Relaxed structures from a DFT study of a regular O atom near the interface of amorphous Al2O3 on amorphous InGaZnO4

They can include metastable forms and reference structures, such as a clean host or a free molecule. Learned potentials proposed many of the starting structures, and made any amorphous part.

A reaction's end (Al52Ga20HIn20O158Zn20, charge +1), relaxed in r2SCAN:
271
Lattice="11 0 0 0 11 0 0 0 25.6374" pbc="T T T"
O 7.548 9.443 0.247
O 0.285 9.868 0.236
Ga 8.322 3.712 0.314
In 2.542 3.932 0.459
Zn 3.556 0.757 0.566
Zn 6.927 0.223 0.683
O 5.726 7.114 0.663
In 3.587 7.305 1.023
In 9.39 9.069 1.045
Ga 5.742 5.225 1.094
O 8.893 5.323 1.114
In 10.884 6.104 1.146
O 1.427 7.62 1.09
O 5.885 3.19 1.192
O 3.875 5.274 1.338
O 9.123 2.657 1.615
O 0.406 0.95 1.727
O 3.039 2.265 1.68
Zn 0.029 2.871 1.655
O 3.053 10.272 1.844
Zn 1.328 9.388 1.857
O 0.897 4.498 2.194
O 5.797 0.257 2.364
O 9.674 7.525 2.532
O 8.823 10.568 2.475
H 2.688 10.934 2.487
Ga 5.862 2.09 2.606
O 6.378 5.545 2.897
Zn 8.455 5.795 3.008
O 4.255 7.83 2.97
Ga 10.395 0.289 3.097
Ga 2.876 2.117 3.492
Zn 8.907 2.86 3.521
O 0.407 9.706 3.536
In 4.363 9.913 3.601
O 1.09 6.771 3.715
O 7.233 2.037 3.82
O 4.642 2.675 3.902
Zn 5.001 4.675 4.036
Ga 1.331 4.924 3.978
Ga 10.713 7.961 4.014
O 2.895 0.404 4.137
In 7.447 10.906 4.167
O 9.383 4.535 4.284
Zn 2.921 7.156 4.263
In 6.048 7.289 4.265
O 1.636 3.06 4.391
O 6.126 9.33 4.447
O 10.146 1.449 4.499
O 3.214 5.221 4.548
O 7.951 6.865 4.997
O 3.035 8.873 5.124
Zn 1.624 10.184 5.056
O 8.801 10.078 5.539
Ga 5.678 2.4 5.567
O 6.192 4.187 5.558
Zn 0.093 2.996 5.668
O 10.647 8.122 5.802
O 6.48 0.819 5.904
O 0.843 4.952 5.896
In 8.306 4.963 6.002
O 5.048 6.818 6.087
In 2.757 4.077 6.398
In 9.803 0.567 6.549
O 4.081 2.334 6.586
In 8.665 8.237 6.634
O 0.859 10.754 6.739
Zn 0.287 6.55 6.791
O 9.66 2.667 7
In 3.9 8.289 6.968
Zn 2.686 0.942 7.144
O 1.444 2.558 7.184
O 4.121 10.395 7.329
Zn 5.647 5.403 7.384
O 9.404 6.295 7.412
O 1.761 7.697 7.608
In 6.34 10.822 7.692
O 7.413 4.454 7.825
O 7.005 8.799 7.798
Ga 0.811 9.299 7.916
O 3.986 4.525 8.018
O 8.412 0.427 8.165
In 8.063 2.571 8.535
O 6.046 1.894 8.615
Ga 4.377 2.729 8.56
O 10.103 9.036 8.599
In 0.23 3.073 8.828
O 3.299 1.183 9.119
Zn 8.525 5.527 9.059
O 4.187 8.328 9.071
Ga 3.855 10.222 9.242
O 5.907 6.125 9.265
O 10.925 1.092 9.442
O 1.936 9.767 9.367
Zn 2.245 7.601 9.594
O 9.429 3.818 9.658
In 6.302 8.154 9.683
O 5.681 10.41 9.815
O 1.694 3.909 10.012
In 9.329 10.968 10.046
Zn 1.61 0.529 10.109
Ga 9.981 7.914 10.132
O 8.307 7.087 10.233
Ga 4.689 5.293 10.35
O 4.53 3.425 10.377
O 0.476 6.92 10.362
Zn 6.072 1.294 10.548
O 8.027 1.549 10.586
O 3.193 6.407 10.77
Ga 2.875 3.01 11.2
O 9.756 9.379 11.297
In 1.2 5.332 11.608
O 2.157 1.404 11.683
In 9.171 2.865 11.748
O 3.394 9.367 11.806
O 5.437 5.934 12.017
Zn 7.529 6.301 11.986
Ga 4.227 7.515 11.97
O 5.904 8.489 11.951
O 5.197 1.233 12.233
O 10.956 3.674 12.259
O 8.116 4.556 12.398
Zn 5.003 10.335 12.391
O 2.837 4.235 12.541
O 10.102 1.047 12.71
Ga 0.92 1.264 13.023
Ga 9.804 8.955 13.107
O 8.31 7.766 13.215
Ga 2.292 9.123 13.302
Zn 4.352 4.9 13.434
O 0.549 8.281 13.4
O 3.259 7.365 13.498
O 0.587 5.618 13.642
Ga 5.927 2.042 13.677
O 7.786 2.188 13.735
Ga 6.698 8.448 13.769
O 1.53 10.754 13.884
O 5.874 3.845 14.014
Al 0.063 3.997 14.056
Al 7.747 4.071 14.054
O 6.251 10.202 14.053
O 0.969 2.498 14.335
Al 0.654 6.996 14.643
O 9.499 9.947 14.603
In 9.309 1.076 14.77
O 9.435 3.798 14.835
O 7.473 5.593 15.032
O 3.13 9.251 15.088
O 5.742 7.619 15.216
O 4.133 5.709 15.335
Al 3.653 7.523 15.315
O 5.32 1.458 15.365
O 10.217 7.25 15.613
Al 1.955 10.453 15.62
O 1.984 6.791 15.739
Al 6.184 10.938 15.66
O 3.076 3.41 15.818
Al 5.833 5.702 15.82
Al 8.654 6.501 16.042
Al 1.416 2.524 16.074
O 0.671 4.269 16.076
Al 2.458 5.06 16.073
Al 9.841 8.987 16.079
O 7.826 0.321 16.208
O 2.26 1.002 16.3
Al 4.602 2.771 16.4
O 8.192 8.254 16.355
O 0.492 9.671 16.356
O 10.536 1.872 16.474
Al 9.824 3.577 16.658
O 5.75 4.111 16.767
O 5.541 9.76 16.793
Al 6.521 8.226 16.928
O 8.078 2.813 17.234
O 8.933 5.151 17.188
O 3.969 7.672 17.29
O 6.652 6.399 17.364
Al 7.284 4.328 17.614
O 2.746 10.176 17.71
Al 7.902 1.156 17.763
O 2.53 5.216 17.848
Al 4.202 9.317 17.845
O 4.306 1.946 17.92
Al 2.648 1.061 18.134
O 1.547 2.582 18.055
Al 1.004 9.589 18.064
Al 2.74 6.881 18.326
O 10.324 3.516 18.491
O 10.185 9.093 18.519
O 6.491 0.539 18.645
Al 10.885 1.788 18.62
Al 1.159 4.309 18.624
O 1.383 7.957 18.564
O 6.749 8.507 18.714
O 0.867 0.203 18.824
O 9.32 0.811 18.751
O 0.125 5.752 18.881
Al 7.21 6.791 19.14
Al 9.464 5.05 19.2
O 7.47 4.745 19.327
O 8.948 6.838 19.33
Al 10.7 7.442 19.258
Al 5.126 1.525 19.462
O 4.564 9.351 19.637
Al 9.481 10.292 19.635
Al 6.39 9.98 19.78
O 3.35 0.904 19.885
O 3.461 6.745 19.945
O 1.882 4.246 20.336
O 0.444 1.911 20.439
O 5.957 6.395 20.351
O 5.996 2.809 20.453
O 7.999 10.164 20.508
Al 0.968 0.194 20.701
Al 4.85 7.769 20.734
Al 6.167 4.629 20.775
O 2.082 9.763 20.85
O 5.581 0.36 20.882
O 9.777 4.707 20.933
Al 3.768 10.487 20.932
O 0.116 7.475 20.992
Al 2.958 5.472 21.054
O 10.448 10.343 21.07
Al 1.303 2.995 21.457
O 6.197 8.778 21.485
O 4.386 4.577 21.649
Al 1.677 8.163 21.746
Al 6.612 1.663 21.804
Al 0.063 5.778 21.794
O 3.616 8.224 22.013
Al 7.603 9.606 22.132
O 1.83 6.272 22.158
O 8.28 2.335 22.25
O 7.196 4.848 22.297
Al 8.884 4.185 22.38
O 0.99 0.456 22.523
O 2.697 2.442 22.485
O 0.441 3.959 22.629
O 3.88 10.922 22.758
Al 4.149 3.351 22.907
Al 10.617 10.221 22.857
O 7.016 0.1 23.015
O 9.068 9.06 22.998
O 5.628 2.393 23.124
O 9.8 5.92 23.088
Al 2.466 0.838 23.277
O 0.785 8.838 23.267
Al 4.166 7.922 23.631
Al 6.576 5.732 23.708
O 5.026 6.438 23.661
Al 5.371 10.821 23.726
Al 9.281 7.439 23.756
Al 8.709 1.69 23.864
O 10.012 0.509 24.2
O 9.323 3.522 24.216
O 7.59 7.128 24.203
Al 0.104 3.916 24.318
O 5.377 9.12 24.268
O 4.058 3.434 24.687
O 2.875 8.094 24.809
O 2.143 0.515 24.94
Al 5.757 2.661 25.005
Al 1.053 8.367 24.983
O 6.683 4.543 25.073
O 5.224 0.808 25.222
O 7.525 1.925 25.192
O 0.982 5.15 25.206
O 10.27 7.637 25.231
Al 6.556 8.175 25.204
O 0.621 2.572 25.346
Al 0.445 0.72 25.507

A reaction's end (Al52Ga20HIn20O158Zn20, charge +1), relaxed in r2SCAN:
271
Lattice="11 0 0 0 11 0 0 0 25.6374" pbc="T T T"
O 7.565 9.468 0.231
O 0.272 9.895 0.248
Ga 8.286 3.673 0.288
In 2.568 3.957 0.449
Zn 6.86 0.216 0.624
Zn 3.542 0.518 0.658
O 5.714 7.17 0.652
O 8.966 5.264 1.015
In 9.403 9.083 1.044
Ga 5.702 5.282 1.063
In 10.93 6.097 1.066
In 3.586 7.485 1.069
O 1.385 7.67 1.098
O 5.874 3.199 1.181
O 3.846 5.367 1.308
O 3.075 2.213 1.578
O 9.062 2.622 1.631
Zn 10.97 2.861 1.645
O 3.331 9.797 1.608
O 0.411 0.937 1.774
Zn 1.459 9.558 1.82
O 0.906 4.464 2.154
O 5.784 0.253 2.305
O 9.634 7.452 2.46
Ga 5.877 2.066 2.569
O 8.866 10.476 2.6
O 6.431 5.54 2.857
Zn 8.457 5.676 2.865
O 4.383 7.684 3.076
Ga 10.427 0.255 3.166
Ga 2.908 2.153 3.366
In 4.366 9.838 3.435
Zn 8.895 2.799 3.549
O 0.49 9.678 3.529
O 1.166 6.721 3.682
O 7.197 1.996 3.85
Ga 10.734 7.855 3.85
O 4.654 2.646 3.872
Ga 1.355 4.875 3.937
H 2.108 10.991 3.857
Zn 5.059 4.668 3.991
O 2.95 0.415 4.075
O 9.345 4.526 4.234
O 1.643 2.998 4.326
Zn 3.005 7.072 4.3
In 6.128 7.319 4.295
In 7.505 10.884 4.279
O 3.247 5.132 4.519
O 6.087 9.393 4.479
O 10.122 1.422 4.556
O 7.988 6.931 5.085
O 3.03 8.845 5.106
Zn 1.249 9.415 5.402
Ga 5.752 2.379 5.532
O 6.22 4.184 5.534
Zn 0.118 2.905 5.639
O 10.746 8.08 5.657
O 8.867 10.084 5.688
O 0.861 4.901 5.858
O 6.655 0.882 6.029
In 8.319 4.994 5.967
O 5.059 6.793 6.08
In 2.793 4.004 6.331
O 4.13 2.28 6.536
In 8.748 8.236 6.707
In 9.849 0.535 6.774
Zn 0.361 6.527 6.763
O 0.898 10.686 6.822
In 3.998 8.324 6.939
Zn 2.729 0.872 7.061
O 1.482 2.502 7.14
O 9.713 2.648 7.061
O 4.181 10.394 7.348
Zn 5.653 5.381 7.375
O 9.488 6.279 7.381
O 1.781 7.737 7.599
O 7.452 4.476 7.802
O 7.011 8.788 7.816
In 6.417 10.832 7.78
O 3.985 4.485 7.975
Ga 0.852 9.322 8.113
O 8.449 0.424 8.385
In 8.062 2.59 8.548
Ga 4.367 2.708 8.519
O 10.121 8.912 8.527
O 6.045 1.913 8.633
In 0.255 3.077 8.772
Zn 8.573 5.547 9.024
O 3.309 1.176 9.081
O 4.203 8.317 9.063
O 10.941 1.059 9.344
O 5.909 6.105 9.263
Ga 3.881 10.216 9.26
O 1.983 9.772 9.496
O 9.474 3.857 9.649
Zn 2.297 7.529 9.56
In 6.313 8.139 9.685
O 5.673 10.425 9.881
O 1.673 3.922 10.013
Zn 1.639 0.612 10.056
Ga 9.976 7.926 10.125
O 8.314 7.075 10.227
In 9.379 0.206 10.411
O 4.52 3.414 10.371
Ga 4.717 5.276 10.363
O 0.491 6.942 10.372
Zn 6.009 1.389 10.562
O 7.944 1.74 10.647
O 3.211 6.378 10.779
Ga 2.865 3.045 11.201
O 9.742 9.369 11.298
In 1.191 5.354 11.626
O 2.179 1.424 11.668
In 9.17 3.034 11.713
O 3.439 9.345 11.822
O 5.437 5.914 12.033
Zn 7.512 6.363 11.993
Ga 4.239 7.501 11.984
O 5.939 8.45 11.966
O 5.192 1.23 12.263
O 10.992 3.658 12.294
O 10.095 1.008 12.425
Zn 5.053 10.324 12.351
O 8.129 4.645 12.451
O 2.809 4.234 12.575
Ga 0.884 1.251 12.939
Ga 9.812 8.954 13.109
O 8.321 7.782 13.251
Ga 2.296 9.117 13.281
Zn 4.353 4.88 13.443
O 0.548 8.283 13.405
O 3.244 7.348 13.495
O 0.524 5.634 13.639
Ga 5.958 2.023 13.688
O 7.826 2.195 13.737
Ga 6.705 8.455 13.802
O 1.504 10.753 13.83
O 5.886 3.827 14.008
Al 0.048 4.003 14.099
Al 7.735 4.095 14.078
O 6.268 10.211 14.06
O 0.765 2.371 14.352
O 9.518 10.004 14.582
Al 0.63 7.004 14.651
In 9.32 1.113 14.793
O 9.405 3.814 14.864
O 7.447 5.612 15.047
O 3.098 9.252 15.073
O 5.717 7.626 15.222
O 4.118 5.705 15.331
Al 3.629 7.525 15.311
O 5.333 1.464 15.376
O 10.199 7.281 15.625
Al 1.92 10.462 15.575
O 1.966 6.782 15.731
Al 6.187 10.94 15.673
O 3.05 3.391 15.768
Al 5.811 5.725 15.836
O 0.671 4.258 15.993
Al 8.635 6.524 16.047
Al 1.379 2.509 16.065
Al 2.448 5.049 16.053
Al 9.817 9.024 16.081
O 7.831 0.328 16.22
O 2.232 0.997 16.281
O 8.161 8.285 16.325
O 0.473 9.695 16.342
Al 4.582 2.775 16.389
O 10.497 1.882 16.521
Al 9.772 3.581 16.682
O 5.721 4.126 16.768
O 5.519 9.765 16.79
Al 6.501 8.239 16.935
O 8.046 2.831 17.244
O 8.914 5.168 17.192
O 3.945 7.676 17.277
O 6.639 6.413 17.371
Al 7.254 4.351 17.623
O 2.731 10.187 17.71
Al 7.88 1.169 17.776
O 2.503 5.209 17.827
Al 4.179 9.321 17.843
O 4.276 1.956 17.907
O 1.527 2.594 18.031
Al 2.624 1.063 18.125
Al 0.992 9.604 18.051
Al 2.714 6.879 18.312
O 10.312 3.536 18.488
O 1.362 7.966 18.539
O 10.165 9.112 18.5
O 6.462 0.548 18.635
Al 10.863 1.798 18.615
Al 1.15 4.31 18.644
O 6.737 8.52 18.711
O 0.849 0.217 18.81
O 9.297 0.831 18.763
O 0.118 5.763 18.88
Al 9.45 5.07 19.201
Al 7.197 6.807 19.151
O 7.456 4.766 19.329
O 8.937 6.857 19.319
Al 10.69 7.457 19.252
Al 5.098 1.535 19.453
O 4.542 9.357 19.629
Al 9.464 10.305 19.632
Al 6.367 9.987 19.785
O 3.325 0.913 19.875
O 3.441 6.745 19.927
O 1.877 4.241 20.335
O 0.434 1.924 20.424
O 5.975 2.821 20.433
O 5.939 6.408 20.35
O 7.981 10.179 20.499
Al 0.956 0.207 20.697
Al 4.827 7.777 20.732
Al 6.146 4.64 20.777
O 2.059 9.77 20.837
O 5.556 0.371 20.872
O 9.759 4.72 20.926
Al 3.741 10.495 20.926
Al 2.941 5.482 21.048
O 0.099 7.49 20.985
O 10.435 10.36 21.061
Al 1.291 2.992 21.461
O 6.18 8.796 21.464
O 4.37 4.584 21.629
Al 6.588 1.674 21.788
Al 0.043 5.788 21.796
Al 1.658 8.176 21.753
O 3.596 8.229 22.003
O 1.808 6.277 22.145
Al 7.586 9.616 22.124
O 8.258 2.33 22.218
O 7.184 4.849 22.291
Al 8.87 4.178 22.371
O 0.98 0.479 22.517
O 2.682 2.454 22.496
O 0.409 3.952 22.616
O 3.851 10.928 22.743
Al 4.137 3.368 22.897
Al 10.6 10.236 22.852
O 6.998 0.11 23.005
O 9.052 9.068 22.976
O 5.605 2.397 23.109
O 9.782 5.93 23.083
Al 2.451 0.848 23.297
O 0.767 8.862 23.262
O 5.027 6.442 23.617
Al 4.146 7.911 23.625
Al 6.575 5.744 23.702
Al 9.27 7.453 23.743
Al 5.343 10.83 23.706
Al 8.674 1.674 23.833
O 9.984 0.502 24.182
O 9.296 3.503 24.183
O 7.579 7.149 24.191
O 5.363 9.129 24.245
Al 0.079 3.886 24.307
O 4.059 3.481 24.667
O 2.836 8.057 24.767
O 2.13 0.514 24.96
Al 5.707 2.654 25.003
Al 1.046 8.387 24.988
O 6.67 4.573 25.078
O 5.174 0.811 25.197
O 7.492 1.928 25.164
O 0.999 5.114 25.156
O 10.262 7.66 25.208
Al 6.555 8.208 25.188
O 0.553 2.549 25.355
Al 0.429 0.724 25.513

A reaction's end (Al52Ga20HIn20O158Zn20, charge +1), relaxed in HSE06:
271
Lattice="11 0 0 0 11 0 0 0 25.6374" pbc="T T T"
O 7.543 9.424 0.239
O 0.259 9.861 0.216
Ga 8.321 3.711 0.298
In 2.546 3.932 0.442
Zn 3.538 0.766 0.553
O 5.711 7.117 0.639
Zn 6.888 0.194 0.657
In 3.581 7.309 1
In 9.377 9.052 1.033
Ga 5.728 5.231 1.077
O 8.904 5.319 1.09
In 10.887 6.096 1.127
O 1.422 7.621 1.071
O 5.87 3.19 1.185
O 3.863 5.285 1.299
O 9.116 2.677 1.613
Zn 0.025 2.867 1.625
O 0.381 0.938 1.701
O 3.012 2.276 1.671
Zn 1.322 9.404 1.824
O 3.045 10.28 1.83
O 0.88 4.499 2.196
O 5.773 0.258 2.336
O 9.681 7.516 2.509
O 8.823 10.534 2.48
H 2.691 10.93 2.486
Ga 5.861 2.08 2.591
O 6.357 5.565 2.882
O 4.244 7.836 2.943
Zn 8.444 5.781 2.975
Ga 10.387 0.278 3.076
Ga 2.876 2.115 3.483
Zn 8.899 2.843 3.524
O 0.41 9.702 3.517
In 4.354 9.911 3.573
O 1.099 6.767 3.708
O 7.228 2.001 3.8
O 4.644 2.66 3.889
Zn 5.008 4.658 4.033
Ga 1.348 4.921 3.968
Ga 10.723 7.957 3.981
O 2.891 0.396 4.106
Zn 2.925 7.155 4.243
In 7.441 10.894 4.155
O 9.325 4.534 4.281
In 6.028 7.298 4.252
O 1.649 3.061 4.393
O 6.117 9.332 4.395
O 10.152 1.437 4.479
O 3.222 5.217 4.544
O 7.913 6.877 4.995
Zn 1.624 10.175 5.044
O 3.043 8.872 5.109
O 6.191 4.169 5.546
O 8.776 10.083 5.541
Ga 5.671 2.387 5.562
Zn 0.105 3.009 5.684
O 10.618 8.117 5.763
O 6.484 0.815 5.9
O 0.857 4.959 5.882
In 8.27 4.989 5.983
O 5.047 6.839 6.08
In 2.762 4.071 6.387
In 9.8 0.561 6.517
O 4.086 2.332 6.583
In 8.647 8.229 6.592
O 0.854 10.751 6.732
Zn 0.282 6.567 6.763
O 9.684 2.629 7.002
In 3.891 8.301 6.951
Zn 2.693 0.959 7.154
O 1.453 2.578 7.2
O 4.14 10.399 7.304
Zn 5.639 5.414 7.396
O 9.394 6.312 7.383
O 1.752 7.724 7.606
In 6.37 10.824 7.683
O 7.426 4.457 7.806
O 7.041 8.811 7.807
Ga 0.829 9.328 7.943
O 3.989 4.513 7.988
O 8.433 0.437 8.152
In 8.084 2.575 8.523
O 6.072 1.907 8.626
Ga 4.4 2.738 8.563
O 10.137 9.069 8.649
In 0.244 3.047 8.85
Zn 8.555 5.528 9.036
O 4.204 8.339 9.037
O 3.325 1.186 9.116
Ga 3.886 10.234 9.198
O 5.908 6.13 9.278
O 1.979 9.782 9.369
O 10.968 1.089 9.501
O 9.44 3.805 9.639
Zn 2.261 7.61 9.593
In 6.302 8.152 9.668
O 5.701 10.404 9.781
O 1.678 3.921 10.027
In 9.363 10.946 10.001
Zn 1.659 0.525 10.156
O 8.329 7.078 10.233
Ga 9.991 7.924 10.159
O 4.517 3.452 10.369
Ga 4.707 5.31 10.388
O 0.489 6.936 10.391
Zn 6.129 1.259 10.55
O 8.083 1.524 10.584
O 3.222 6.441 10.776
Ga 2.871 3.039 11.202
O 9.75 9.392 11.317
In 1.199 5.346 11.621
O 2.172 1.437 11.719
In 9.18 2.851 11.763
O 5.899 8.499 11.95
O 3.387 9.373 11.862
O 5.449 5.948 12.039
Zn 7.551 6.288 11.99
Ga 4.229 7.533 11.994
O 5.254 1.231 12.236
O 10.938 3.71 12.256
O 8.113 4.532 12.405
Zn 4.989 10.346 12.43
O 2.849 4.278 12.523
O 10.131 1.095 12.789
Ga 0.952 1.279 13.076
Ga 9.798 8.95 13.121
O 8.301 7.77 13.217
Ga 2.288 9.117 13.346
O 0.545 8.282 13.434
Zn 4.357 4.913 13.453
O 3.269 7.362 13.525
Ga 5.941 2.047 13.695
O 0.604 5.619 13.663
O 7.795 2.192 13.773
Ga 6.69 8.445 13.772
O 1.541 10.758 13.923
O 5.879 3.847 14.029
Al 0.055 4.005 14.042
Al 7.756 4.069 14.069
O 6.242 10.192 14.076
O 1.014 2.555 14.345
O 9.492 9.943 14.613
Al 0.653 6.99 14.669
In 9.305 1.069 14.796
O 9.45 3.825 14.847
O 7.477 5.586 15.048
O 3.119 9.238 15.119
O 5.75 7.613 15.226
Al 3.652 7.514 15.337
O 5.32 1.457 15.374
O 4.137 5.706 15.359
O 10.207 7.241 15.623
Al 1.956 10.445 15.662
Al 6.183 10.936 15.676
O 3.081 3.413 15.848
Al 5.838 5.692 15.832
O 1.984 6.781 15.761
Al 1.415 2.535 16.094
Al 2.462 5.058 16.102
Al 8.644 6.497 16.068
Al 9.838 8.977 16.076
O 7.821 0.323 16.22
O 0.678 4.272 16.15
O 2.25 1.008 16.316
Al 4.605 2.767 16.416
O 8.194 8.251 16.375
O 0.479 9.664 16.375
O 10.534 1.876 16.458
Al 9.839 3.582 16.666
O 5.756 4.104 16.781
O 5.54 9.756 16.803
Al 6.516 8.22 16.934
O 8.085 2.81 17.243
O 8.935 5.145 17.206
O 3.97 7.671 17.301
O 6.662 6.393 17.367
Al 7.292 4.321 17.621
O 2.734 10.171 17.702
Al 7.903 1.157 17.773
Al 4.195 9.317 17.845
O 4.304 1.936 17.929
O 2.538 5.218 17.872
Al 2.643 1.06 18.143
O 1.542 2.574 18.073
Al 0.992 9.581 18.082
Al 2.739 6.883 18.336
O 10.322 3.51 18.503
O 10.188 9.086 18.543
Al 10.889 1.788 18.639
Al 1.147 4.311 18.608
O 1.38 7.952 18.578
O 6.493 0.538 18.654
O 9.327 0.808 18.75
O 6.731 8.492 18.721
O 0.865 0.198 18.834
O 0.117 5.75 18.886
Al 7.206 6.781 19.145
Al 9.46 5.048 19.204
O 7.461 4.743 19.332
O 8.942 6.832 19.335
Al 10.693 7.436 19.269
Al 5.123 1.513 19.466
O 4.556 9.353 19.634
Al 9.482 10.293 19.638
Al 6.384 9.973 19.783
O 3.35 0.89 19.884
O 3.466 6.746 19.95
O 1.872 4.251 20.333
O 0.445 1.903 20.448
O 5.956 6.391 20.359
O 5.985 2.806 20.454
O 7.997 10.159 20.499
Al 0.961 0.187 20.708
Al 4.851 7.769 20.729
Al 6.16 4.625 20.777
O 5.58 0.357 20.885
O 9.77 4.701 20.935
O 2.071 9.758 20.85
Al 3.758 10.473 20.931
Al 2.953 5.471 21.048
O 0.108 7.466 20.998
O 10.438 10.346 21.075
Al 1.302 3 21.449
O 6.194 8.787 21.473
O 4.377 4.572 21.65
Al 1.669 8.156 21.742
Al 6.607 1.666 21.797
Al 0.063 5.768 21.789
O 3.614 8.235 22.003
O 1.829 6.274 22.149
Al 7.6 9.61 22.123
O 8.268 2.339 22.243
O 7.186 4.844 22.299
Al 8.874 4.188 22.378
O 0.981 0.445 22.524
O 2.688 2.437 22.48
O 0.446 3.965 22.622
O 3.87 10.923 22.749
Al 4.144 3.337 22.897
Al 10.608 10.214 22.856
O 7.02 0.104 23.007
O 9.059 9.054 22.989
O 5.617 2.379 23.119
O 9.796 5.914 23.082
Al 2.455 0.833 23.268
O 0.774 8.83 23.26
O 5.033 6.463 23.649
Al 4.163 7.939 23.619
Al 6.569 5.734 23.703
Al 9.28 7.434 23.743
Al 5.368 10.836 23.702
Al 8.691 1.687 23.851
O 9.995 0.507 24.182
O 9.317 3.519 24.202
O 7.589 7.125 24.19
Al 0.097 3.906 24.304
O 5.376 9.136 24.252
O 4.054 3.43 24.674
O 2.872 8.098 24.799
O 2.128 0.511 24.928
Al 5.752 2.659 24.998
Al 1.042 8.364 24.973
O 6.674 4.549 25.072
O 5.212 0.809 25.206
O 7.516 1.931 25.182
O 0.98 5.123 25.207
O 10.265 7.629 25.219
Al 6.545 8.17 25.178
O 0.604 2.56 25.326
Al 0.427 0.715 25.485
